Relaxed structures from a DFT study of Bi on C's site at the coherent twin boundary on (111) in C (Fd-3m)

They can include metastable forms and reference structures, such as a clean host or a free molecule. Learned potentials proposed many of the starting structures, and made any amorphous part.

A guest at one site (BiC431, net moment 1 μB), relaxed in r2SCAN:
432
Lattice="7.5515 -4.3599 0 0 8.7197 0 0 0 37.0507" pbc="T T T"
C 3.795 -2.191 1.52
C 6.277 -2.093 1.541
Bi 0.001 0 1.459
C 2.602 -0.029 1.541
C 5.035 0 1.523
C 6.226 2.121 1.542
C 3.758 2.169 1.52
C 1.276 2.267 1.541
C 4.951 4.33 1.542
C 0.001 4.381 1.52
C 2.518 4.36 1.523
C 1.327 6.481 1.542
C 5.036 -2.907 2.05
C 3.833 -0.738 2.041
C 6.275 -0.672 2.041
C 4.997 1.41 2.041
C 2.517 1.452 2.05
C 3.719 3.622 2.041
C 1.278 3.688 2.041
C 0.001 5.814 2.05
C 2.556 5.769 2.041
C 1.576 -0.91 2.189
C 0.001 1.819 2.189
C 5.976 3.45 2.189
C 5.032 -2.905 3.602
C 3.794 -0.734 3.61
C 6.29 -0.708 3.61
C 5.02 1.441 3.61
C 2.521 1.455 3.602
C 3.758 3.626 3.61
C 1.262 3.652 3.61
C 0.001 5.81 3.602
C 2.532 5.801 3.61
C 1.324 -0.765 3.656
C 0.001 1.529 3.656
C 6.228 3.595 3.656
C 6.282 -3.627 4.122
C 5.042 -1.45 4.123
C 1.27 0.733 4.122
C 3.775 0.719 4.123
C 6.287 0.731 4.123
C 2.51 2.91 4.123
C 1.266 5.091 4.123
C 3.777 5.078 4.123
C 0.001 7.253 4.122
C 2.553 -1.474 4.17
C 0.001 2.947 4.17
C 5 2.886 4.17
C 6.291 -3.632 5.663
C 2.538 -1.465 5.69
C 5.039 -1.454 5.668
C 1.261 0.728 5.663
C 3.773 0.723 5.668
C 6.292 0.731 5.668
C 0.001 2.93 5.689
C 2.513 2.906 5.668
C 5.014 2.894 5.69
C 1.261 5.091 5.668
C 3.779 5.083 5.668
C 0.001 7.264 5.663
C 3.787 -2.186 6.192
C 6.295 -2.175 6.183
C 0.001 0 6.172
C 2.521 -0.003 6.183
C 5.035 0 6.179
C 1.258 2.184 6.183
C 3.766 2.174 6.192
C 6.289 2.178 6.183
C 0.001 4.372 6.192
C 2.518 4.36 6.179
C 5.031 4.356 6.183
C 1.264 6.538 6.183
C 3.782 -2.184 7.723
C 6.294 -2.18 7.719
C 0.001 0 7.713
C 2.518 0 7.719
C 5.035 0 7.717
C 1.259 2.18 7.719
C 3.77 2.176 7.723
C 6.293 2.18 7.719
C 0.001 4.367 7.723
C 2.518 4.36 7.717
C 5.035 4.359 7.719
C 1.259 6.54 7.719
C 5.037 -2.908 8.238
C 1.259 -0.727 8.232
C 3.778 -0.728 8.234
C 6.294 -0.725 8.234
C 0.001 1.453 8.232
C 2.515 1.452 8.238
C 5.033 1.452 8.234
C 1.259 3.635 8.234
C 3.775 3.632 8.234
C 6.293 3.633 8.232
C 0.001 5.816 8.238
C 2.519 5.812 8.234
C 5.036 -2.907 9.796
C 1.259 -0.727 9.794
C 3.777 -0.727 9.795
C 6.293 -0.726 9.795
C 0.001 1.453 9.794
C 2.517 1.452 9.796
C 5.035 1.453 9.795
C 1.259 3.633 9.795
C 3.776 3.633 9.795
C 6.294 3.633 9.794
C 0.001 5.814 9.796
C 2.518 5.813 9.795
C 3.777 -2.18 10.311
C 6.294 -2.18 10.31
C 0.001 0 10.309
C 2.517 -0.001 10.31
C 5.035 0 10.31
C 1.259 2.18 10.31
C 3.776 2.18 10.311
C 6.293 2.18 10.31
C 0.001 4.36 10.311
C 2.518 4.36 10.31
C 5.035 4.359 10.31
C 1.259 6.54 10.31
C 3.776 -2.18 11.845
C 6.294 -2.18 11.845
C 0.001 0 11.845
C 2.518 -0.001 11.845
C 5.035 0 11.845
C 1.259 2.18 11.845
C 3.776 2.18 11.845
C 6.293 2.18 11.845
C 0.001 4.36 11.845
C 2.518 4.36 11.845
C 5.035 4.359 11.845
C 1.259 6.54 11.845
C 6.294 -3.633 12.357
C 2.518 -1.454 12.357
C 5.035 -1.453 12.357
C 1.259 0.726 12.357
C 3.776 0.726 12.357
C 6.293 0.727 12.357
C 0.001 2.906 12.357
C 2.518 2.906 12.357
C 5.035 2.906 12.357
C 1.259 5.086 12.357
C 3.776 5.086 12.357
C 0.001 7.266 12.357
C 6.293 -3.633 13.893
C 2.518 -1.453 13.893
C 5.035 -1.453 13.893
C 1.259 0.726 13.893
C 3.776 0.726 13.893
C 6.293 0.727 13.893
C 0.001 2.906 13.893
C 2.518 2.906 13.893
C 5.035 2.906 13.893
C 1.259 5.086 13.893
C 3.776 5.086 13.893
C 0.001 7.266 13.893
C 5.035 -2.907 14.405
C 1.259 -0.727 14.405
C 3.776 -0.727 14.405
C 6.293 -0.727 14.405
C 0.001 1.453 14.405
C 2.518 1.453 14.405
C 5.035 1.453 14.405
C 1.259 3.633 14.405
C 3.776 3.633 14.405
C 6.293 3.633 14.405
C 0.001 5.813 14.405
C 2.518 5.813 14.405
C 5.035 -2.907 15.941
C 1.259 -0.727 15.941
C 3.776 -0.727 15.941
C 6.293 -0.727 15.941
C 0.001 1.453 15.941
C 2.518 1.453 15.941
C 5.035 1.453 15.941
C 1.259 3.633 15.941
C 3.776 3.633 15.941
C 6.293 3.633 15.941
C 0.001 5.813 15.941
C 2.518 5.813 15.941
C 3.776 -2.18 16.453
C 6.293 -2.18 16.453
C 0.001 0 16.453
C 2.518 0 16.453
C 5.035 0 16.453
C 1.259 2.18 16.453
C 3.776 2.18 16.453
C 6.293 2.18 16.453
C 0.001 4.36 16.453
C 2.518 4.36 16.453
C 5.035 4.36 16.453
C 1.259 6.54 16.453
C 3.776 -2.18 17.989
C 6.293 -2.18 17.989
C 0.001 0 17.989
C 2.518 0 17.989
C 5.035 0 17.989
C 1.259 2.18 17.989
C 3.776 2.18 17.989
C 6.293 2.18 17.989
C 0.001 4.36 17.989
C 2.518 4.36 17.989
C 5.035 4.36 17.989
C 1.259 6.54 17.989
C 6.293 -3.633 18.501
C 2.518 -1.453 18.501
C 5.035 -1.453 18.501
C 1.259 0.726 18.501
C 3.776 0.726 18.501
C 6.293 0.726 18.501
C 0.001 2.906 18.501
C 2.518 2.906 18.501
C 5.035 2.906 18.501
C 1.259 5.086 18.501
C 3.776 5.086 18.501
C 0.001 7.266 18.501
C 6.293 -3.633 20.037
C 2.518 -1.453 20.037
C 5.035 -1.453 20.037
C 1.259 0.726 20.037
C 3.776 0.726 20.037
C 6.293 0.726 20.037
C 0.001 2.906 20.037
C 2.518 2.906 20.037
C 5.035 2.906 20.037
C 1.259 5.086 20.037
C 3.776 5.086 20.037
C 0.001 7.266 20.037
C 5.035 -2.907 20.549
C 1.259 -0.727 20.549
C 3.776 -0.727 20.549
C 6.293 -0.727 20.549
C 0.001 1.453 20.549
C 2.518 1.453 20.549
C 5.035 1.453 20.549
C 1.259 3.633 20.549
C 3.776 3.633 20.549
C 6.293 3.633 20.549
C 0.001 5.813 20.549
C 2.518 5.813 20.549
C 5.035 -2.907 22.085
C 1.259 -0.727 22.085
C 3.776 -0.727 22.085
C 6.293 -0.727 22.085
C 0.001 1.453 22.085
C 2.518 1.453 22.085
C 5.035 1.453 22.085
C 1.259 3.633 22.085
C 3.776 3.633 22.085
C 6.293 3.633 22.085
C 0.001 5.813 22.085
C 2.518 5.813 22.085
C 3.776 -2.18 22.597
C 6.293 -2.18 22.597
C 0.001 0 22.597
C 2.518 0 22.597
C 5.035 0 22.597
C 1.259 2.18 22.597
C 3.776 2.18 22.597
C 6.293 2.18 22.597
C 0.001 4.36 22.597
C 2.518 4.36 22.597
C 5.035 4.36 22.597
C 1.259 6.54 22.597
C 3.776 -2.18 24.133
C 6.293 -2.18 24.133
C 0.001 0 24.133
C 2.518 0 24.133
C 5.035 0 24.133
C 1.259 2.18 24.133
C 3.776 2.18 24.133
C 6.293 2.18 24.133
C 0.001 4.36 24.133
C 2.518 4.36 24.133
C 5.035 4.36 24.133
C 1.259 6.54 24.133
C 6.293 -3.633 24.645
C 2.518 -1.453 24.645
C 5.035 -1.453 24.645
C 1.259 0.726 24.645
C 3.776 0.727 24.645
C 6.293 0.726 24.645
C 0.001 2.906 24.645
C 2.518 2.906 24.645
C 5.035 2.906 24.645
C 1.259 5.086 24.645
C 3.776 5.086 24.645
C 0.001 7.266 24.645
C 6.293 -3.633 26.18
C 2.518 -1.453 26.18
C 5.035 -1.453 26.18
C 1.259 0.726 26.18
C 3.776 0.727 26.18
C 6.293 0.726 26.18
C 0.001 2.906 26.18
C 2.518 2.906 26.18
C 5.035 2.906 26.18
C 1.259 5.086 26.18
C 3.776 5.086 26.18
C 0.001 7.266 26.18
C 5.035 -2.907 26.696
C 1.259 -0.727 26.696
C 3.776 -0.727 26.695
C 6.293 -0.727 26.695
C 0.001 1.453 26.696
C 2.518 1.453 26.696
C 5.035 1.453 26.695
C 1.259 3.633 26.695
C 3.776 3.633 26.695
C 6.294 3.633 26.696
C 0.001 5.813 26.696
C 2.518 5.813 26.695
C 5.034 -2.906 28.256
C 1.259 -0.727 28.256
C 3.776 -0.726 28.256
C 6.293 -0.727 28.256
C 0.001 1.453 28.256
C 2.518 1.453 28.256
C 5.035 1.453 28.256
C 1.259 3.633 28.256
C 3.776 3.633 28.256
C 6.294 3.633 28.256
C 0.001 5.813 28.256
C 2.517 5.813 28.256
C 6.293 -3.633 28.772
C 2.517 -1.453 28.771
C 5.034 -1.453 28.771
C 1.259 0.727 28.772
C 3.777 0.727 28.771
C 6.293 0.726 28.771
C 0.001 2.906 28.771
C 2.518 2.907 28.771
C 5.035 2.907 28.771
C 1.259 5.085 28.771
C 3.775 5.087 28.771
C 0.001 7.266 28.772
C 6.293 -3.633 30.308
C 2.517 -1.453 30.304
C 5.033 -1.452 30.307
C 1.26 0.727 30.308
C 3.778 0.727 30.307
C 6.293 0.725 30.307
C 0.001 2.906 30.304
C 2.519 2.907 30.307
C 5.036 2.907 30.304
C 1.259 5.085 30.307
C 3.775 5.087 30.307
C 0.001 7.265 30.308
C 3.772 -2.178 30.817
C 6.292 -2.178 30.818
C 0.001 0 30.82
C 2.52 0 30.818
C 5.035 0 30.821
C 1.261 2.181 30.818
C 3.78 2.182 30.817
C 6.293 2.178 30.818
C 0.001 4.355 30.817
C 2.518 4.36 30.821
C 5.033 4.36 30.818
C 1.26 6.537 30.818
C 3.771 -2.177 32.352
C 6.29 -2.177 32.353
C 0.001 0 32.356
C 2.522 0.002 32.353
C 5.035 0 32.361
C 1.263 2.183 32.353
C 3.782 2.183 32.352
C 6.293 2.175 32.353
C 0.001 4.353 32.352
C 2.518 4.36 32.361
C 5.03 4.361 32.353
C 1.26 6.535 32.353
C 5.022 -2.899 32.857
C 1.265 -0.73 32.861
C 3.776 -0.726 32.873
C 6.292 -0.727 32.873
C 0.001 1.46 32.861
C 2.53 1.46 32.857
C 5.036 1.452 32.873
C 1.26 3.633 32.873
C 3.776 3.634 32.873
C 6.287 3.629 32.861
C 0.001 5.798 32.857
C 2.517 5.812 32.873
C 5.015 -2.895 34.384
C 1.27 -0.733 34.389
C 3.777 -0.725 34.42
C 6.292 -0.727 34.42
C 0.001 1.465 34.389
C 2.537 1.465 34.384
C 5.036 1.451 34.42
C 1.261 3.633 34.42
C 3.775 3.635 34.42
C 6.283 3.627 34.389
C 0.001 5.79 34.384
C 2.517 5.811 34.42
C 6.258 -3.613 34.867
C 2.521 -1.456 34.931
C 5.032 -1.452 34.932
C 1.295 0.747 34.867
C 3.779 0.728 34.932
C 6.293 0.723 34.932
C 0.001 2.911 34.931
C 2.52 2.908 34.932
C 5.031 2.904 34.931
C 1.259 5.083 34.932
C 3.774 5.088 34.932
C 0.001 7.225 34.867
C 6.268 -3.619 36.375
C 1.285 0.741 36.375
C 0.001 7.237 36.375
C 2.526 -1.458 36.486
C 5.037 -1.454 36.488
C 0.001 0 36.527
C 3.775 0.725 36.488
C 6.292 0.728 36.488
C 0.001 2.916 36.486
C 2.515 2.906 36.488
C 5.027 2.902 36.486
C 1.26 5.088 36.488
C 3.777 5.084 36.488
C 3.786 -2.186 37.011
C 6.3 -2.17 37
C 2.523 -0.011 37
C 5.035 0 37.009
C 1.253 2.19 37
C 3.766 2.174 37.011
C 6.282 2.181 37
C 5.03 4.349 37
C 0.001 4.371 37.011
C 2.518 4.36 37.009
C 1.271 6.54 37

A guest at one site (BiC431, net moment 1 μB), relaxed in r2SCAN:
432
Lattice="7.5515 -4.3599 0 0 8.7197 0 0 0 37.0507" pbc="T T T"
Bi 0 0 0.025
C 3.766 -2.174 1.524
C 6.282 -2.181 1.536
C 2.523 0.01 1.536
C 5.035 0 1.527
C 1.271 2.179 1.536
C 3.786 2.186 1.524
C 6.3 2.17 1.536
C 0 4.348 1.524
C 2.518 4.36 1.527
C 5.03 4.37 1.536
C 1.253 6.53 1.536
C 5.027 -2.902 2.05
C 3.775 -0.725 2.048
C 6.292 -0.729 2.048
C 0 0 2.008
C 2.526 1.458 2.05
C 5.037 1.453 2.048
C 1.26 3.631 2.048
C 3.777 3.635 2.048
C 0 5.804 2.05
C 2.515 5.813 2.048
C 1.284 -0.741 2.161
C 0 1.483 2.161
C 6.268 3.619 2.161
C 5.031 -2.904 3.605
C 3.779 -0.728 3.604
C 6.293 -0.723 3.604
C 2.521 1.455 3.605
C 5.032 1.452 3.604
C 1.259 3.636 3.604
C 3.773 3.632 3.604
C 0 5.809 3.605
C 2.52 5.812 3.604
C 1.295 -0.747 3.668
C 0 1.495 3.668
C 6.257 3.613 3.668
C 6.283 -3.627 4.146
C 5.036 -1.452 4.116
C 1.27 0.733 4.146
C 3.777 0.725 4.116
C 6.291 0.727 4.116
C 2.517 2.908 4.116
C 1.261 5.086 4.116
C 3.775 5.085 4.116
C 0 7.254 4.146
C 2.537 -1.465 4.151
C 0 2.929 4.151
C 5.015 2.895 4.151
C 6.287 -3.63 5.675
C 2.53 -1.461 5.678
C 5.036 -1.453 5.662
C 1.265 0.73 5.675
C 3.776 0.725 5.662
C 6.292 0.727 5.662
C 0 2.921 5.678
C 2.517 2.907 5.662
C 5.022 2.899 5.678
C 1.26 5.087 5.662
C 3.776 5.085 5.662
C 0 7.259 5.675
C 3.782 -2.183 6.184
C 6.293 -2.175 6.183
C 0 0 6.18
C 2.522 -0.002 6.183
C 5.035 0 6.175
C 1.26 2.185 6.183
C 3.771 2.177 6.184
C 6.29 2.177 6.183
C 0 4.366 6.184
C 2.518 4.36 6.175
C 5.03 4.358 6.183
C 1.263 6.537 6.183
C 3.78 -2.182 7.718
C 6.293 -2.178 7.717
C 0 0 7.715
C 2.52 -0.001 7.717
C 5.035 0 7.714
C 1.26 2.182 7.717
C 3.772 2.178 7.718
C 6.292 2.178 7.717
C 0 4.364 7.718
C 2.518 4.36 7.714
C 5.033 4.359 7.717
C 1.261 6.538 7.717
C 5.036 -2.907 8.234
C 1.26 -0.727 8.23
C 3.778 -0.728 8.232
C 6.293 -0.725 8.232
C 0 1.454 8.23
C 2.517 1.453 8.234
C 5.033 1.452 8.232
C 1.259 3.635 8.232
C 3.775 3.632 8.232
C 6.292 3.633 8.23
C 0 5.814 8.234
C 2.519 5.812 8.232
C 5.035 -2.907 9.793
C 1.259 -0.727 9.792
C 3.777 -0.727 9.792
C 6.293 -0.726 9.792
C 0 1.454 9.792
C 2.517 1.453 9.793
C 5.034 1.453 9.792
C 1.259 3.634 9.792
C 3.775 3.633 9.792
C 6.293 3.633 9.792
C 0 5.814 9.793
C 2.518 5.813 9.792
C 3.777 -2.18 10.308
C 6.294 -2.18 10.308
C 0 0 10.307
C 2.518 0 10.308
C 5.035 0 10.308
C 1.259 2.18 10.308
C 3.776 2.18 10.308
C 6.293 2.18 10.308
C 0 4.36 10.308
C 2.518 4.36 10.308
C 5.035 4.36 10.308
C 1.259 6.54 10.308
C 3.776 -2.18 11.843
C 6.294 -2.18 11.842
C 0 0 11.842
C 2.518 0 11.842
C 5.035 0 11.843
C 1.259 2.18 11.842
C 3.776 2.18 11.843
C 6.293 2.18 11.842
C 0 4.36 11.843
C 2.518 4.36 11.843
C 5.035 4.36 11.842
C 1.259 6.54 11.842
C 6.293 -3.633 12.354
C 2.518 -1.453 12.355
C 5.035 -1.453 12.355
C 1.259 0.727 12.354
C 3.776 0.727 12.355
C 6.293 0.727 12.355
C 0 2.907 12.355
C 2.518 2.907 12.355
C 5.035 2.907 12.355
C 1.259 5.087 12.355
C 3.776 5.086 12.355
C 0 7.266 12.354
C 6.293 -3.633 13.89
C 2.518 -1.453 13.891
C 5.035 -1.453 13.891
C 1.259 0.727 13.89
C 3.776 0.727 13.891
C 6.293 0.727 13.891
C 0 2.907 13.891
C 2.518 2.907 13.891
C 5.035 2.907 13.891
C 1.259 5.087 13.891
C 3.776 5.086 13.891
C 0 7.266 13.89
C 5.035 -2.907 14.402
C 1.259 -0.727 14.402
C 3.776 -0.727 14.402
C 6.293 -0.727 14.402
C 0 1.453 14.402
C 2.518 1.453 14.402
C 5.035 1.453 14.402
C 1.259 3.633 14.402
C 3.776 3.633 14.402
C 6.293 3.633 14.402
C 0 5.813 14.402
C 2.518 5.813 14.402
C 5.035 -2.907 15.939
C 1.259 -0.727 15.939
C 3.776 -0.727 15.939
C 6.293 -0.727 15.939
C 0 1.453 15.939
C 2.518 1.453 15.939
C 5.035 1.453 15.939
C 1.259 3.633 15.939
C 3.776 3.633 15.939
C 6.293 3.633 15.939
C 0 5.813 15.939
C 2.518 5.813 15.939
C 3.776 -2.18 16.45
C 6.293 -2.18 16.45
C 0 0 16.45
C 2.518 0 16.45
C 5.035 0 16.45
C 1.259 2.18 16.45
C 3.776 2.18 16.45
C 6.293 2.18 16.45
C 0 4.36 16.45
C 2.518 4.36 16.45
C 5.035 4.36 16.45
C 1.259 6.54 16.45
C 3.776 -2.18 17.987
C 6.293 -2.18 17.987
C 0 0 17.987
C 2.518 0 17.987
C 5.035 0 17.987
C 1.259 2.18 17.987
C 3.776 2.18 17.987
C 6.293 2.18 17.987
C 0 4.36 17.987
C 2.518 4.36 17.987
C 5.035 4.36 17.987
C 1.259 6.54 17.987
C 6.293 -3.633 18.498
C 2.518 -1.453 18.498
C 5.035 -1.453 18.498
C 1.259 0.727 18.498
C 3.776 0.727 18.498
C 6.293 0.727 18.498
C 0 2.907 18.498
C 2.518 2.907 18.498
C 5.035 2.907 18.498
C 1.259 5.087 18.498
C 3.776 5.087 18.498
C 0 7.266 18.498
C 6.293 -3.633 20.035
C 2.518 -1.453 20.035
C 5.035 -1.453 20.035
C 1.259 0.727 20.035
C 3.776 0.727 20.035
C 6.293 0.727 20.035
C 0 2.907 20.035
C 2.518 2.907 20.035
C 5.035 2.907 20.035
C 1.259 5.087 20.035
C 3.776 5.087 20.035
C 0 7.266 20.035
C 5.035 -2.907 20.546
C 1.259 -0.727 20.546
C 3.776 -0.727 20.546
C 6.293 -0.727 20.546
C 0 1.453 20.546
C 2.518 1.453 20.546
C 5.035 1.453 20.546
C 1.259 3.633 20.546
C 3.776 3.633 20.546
C 6.293 3.633 20.546
C 0 5.813 20.546
C 2.518 5.813 20.546
C 5.035 -2.907 22.083
C 1.259 -0.727 22.083
C 3.776 -0.727 22.083
C 6.293 -0.727 22.083
C 0 1.453 22.083
C 2.518 1.453 22.083
C 5.035 1.453 22.083
C 1.259 3.633 22.083
C 3.776 3.633 22.083
C 6.293 3.633 22.083
C 0 5.813 22.083
C 2.518 5.813 22.083
C 3.776 -2.18 22.594
C 6.293 -2.18 22.594
C 0 0 22.594
C 2.518 0 22.594
C 5.035 0 22.594
C 1.259 2.18 22.594
C 3.776 2.18 22.594
C 6.293 2.18 22.594
C 0 4.36 22.594
C 2.518 4.36 22.594
C 5.035 4.36 22.594
C 1.259 6.54 22.594
C 3.776 -2.18 24.13
C 6.293 -2.18 24.13
C 0 0 24.13
C 2.518 0 24.13
C 5.035 0 24.131
C 1.259 2.18 24.13
C 3.776 2.18 24.13
C 6.293 2.18 24.13
C 0 4.36 24.13
C 2.518 4.36 24.131
C 5.035 4.36 24.13
C 1.259 6.54 24.13
C 6.293 -3.633 24.642
C 2.518 -1.453 24.642
C 5.035 -1.453 24.642
C 1.259 0.727 24.642
C 3.776 0.727 24.642
C 6.293 0.727 24.642
C 0 2.907 24.642
C 2.518 2.907 24.642
C 5.035 2.907 24.642
C 1.259 5.087 24.642
C 3.776 5.087 24.642
C 0 7.266 24.642
C 6.293 -3.633 26.177
C 2.517 -1.453 26.177
C 5.035 -1.453 26.177
C 1.259 0.727 26.177
C 3.776 0.727 26.177
C 6.293 0.727 26.177
C 0 2.906 26.177
C 2.518 2.907 26.177
C 5.035 2.907 26.177
C 1.259 5.087 26.177
C 3.776 5.087 26.177
C 0 7.266 26.177
C 5.035 -2.907 26.693
C 1.259 -0.726 26.693
C 3.776 -0.727 26.693
C 6.293 -0.727 26.693
C 0 1.453 26.693
C 2.517 1.453 26.693
C 5.035 1.453 26.693
C 1.259 3.633 26.693
C 3.776 3.633 26.693
C 6.294 3.633 26.693
C 0 5.813 26.693
C 2.517 5.813 26.693
C 5.035 -2.907 28.254
C 1.258 -0.726 28.253
C 3.776 -0.726 28.253
C 6.293 -0.727 28.253
C 0 1.453 28.253
C 2.518 1.453 28.254
C 5.035 1.453 28.253
C 1.259 3.633 28.253
C 3.776 3.633 28.253
C 6.294 3.634 28.253
C 0 5.813 28.254
C 2.517 5.813 28.253
C 6.294 -3.633 28.77
C 2.516 -1.452 28.767
C 5.034 -1.453 28.769
C 1.259 0.726 28.77
C 3.777 0.727 28.769
C 6.293 0.726 28.769
C 0 2.905 28.767
C 2.518 2.907 28.769
C 5.036 2.907 28.767
C 1.259 5.086 28.769
C 3.776 5.087 28.769
C 0 7.267 28.77
C 6.293 -3.633 30.306
C 2.515 -1.452 30.3
C 5.033 -1.453 30.304
C 1.259 0.727 30.306
C 3.777 0.728 30.304
C 6.293 0.725 30.304
C 0 2.904 30.3
C 2.519 2.907 30.304
C 5.037 2.908 30.3
C 1.259 5.085 30.304
C 3.775 5.087 30.304
C 0 7.267 30.306
C 3.77 -2.176 30.812
C 6.293 -2.18 30.816
C 0 0 30.821
C 2.518 0 30.816
C 5.035 0 30.818
C 1.259 2.18 30.816
C 3.782 2.183 30.812
C 6.294 2.18 30.816
C 0 4.353 30.812
C 2.518 4.36 30.818
C 5.035 4.36 30.816
C 1.259 6.54 30.816
C 3.766 -2.174 32.343
C 3.786 2.186 32.343
C 0 4.348 32.343
C 6.289 -2.179 32.353
C 0 0 32.364
C 2.521 0.003 32.353
C 5.035 0 32.357
C 1.264 2.181 32.353
C 6.294 2.175 32.353
C 2.518 4.36 32.357
C 5.031 4.363 32.353
C 1.258 6.535 32.353
C 5.014 -2.895 32.846
C 2.538 1.465 32.846
C 0 5.789 32.846
C 1.261 -0.728 32.872
C 3.773 -0.723 32.868
C 6.292 -0.731 32.868
C 0 1.456 32.872
C 5.039 1.454 32.868
C 1.261 3.629 32.868
C 3.779 3.637 32.868
C 6.291 3.632 32.872
C 2.513 5.814 32.868
C 5 -2.886 34.366
C 1.27 -0.733 34.414
C 3.775 -0.719 34.413
C 6.287 -0.731 34.413
C 0 1.466 34.414
C 2.553 1.474 34.366
C 5.042 1.45 34.413
C 1.265 3.629 34.413
C 3.777 3.641 34.413
C 6.282 3.627 34.414
C 0 5.773 34.366
C 2.51 5.81 34.413
C 6.228 -3.595 34.88
C 2.52 -1.455 34.933
C 5.02 -1.441 34.926
C 3.794 0.733 34.926
C 6.29 0.708 34.926
C 1.324 0.764 34.88
C 0 2.91 34.933
C 2.532 2.919 34.926
C 5.032 2.905 34.933
C 1.262 5.068 34.926
C 3.758 5.093 34.926
C 0 7.191 34.88
C 5.976 -3.45 36.347
C 1.576 0.91 36.347
C 0 6.9 36.347
C 2.516 -1.453 36.486
C 4.997 -1.41 36.495
C 3.833 0.738 36.495
C 6.275 0.672 36.495
C 0 2.905 36.486
C 5.036 2.907 36.486
C 2.556 2.95 36.495
C 1.278 5.032 36.495
C 3.719 5.098 36.495
C 3.758 -2.169 37.016
C 6.226 -2.122 36.994
C 2.602 0.029 36.994
C 5.035 0 37.013
C 6.277 2.092 36.994
C 1.326 2.238 36.994
C 3.795 2.191 37.016
C 0 4.338 37.016
C 2.518 4.36 37.013
C 4.95 4.389 36.994
C 1.276 6.452 36.994
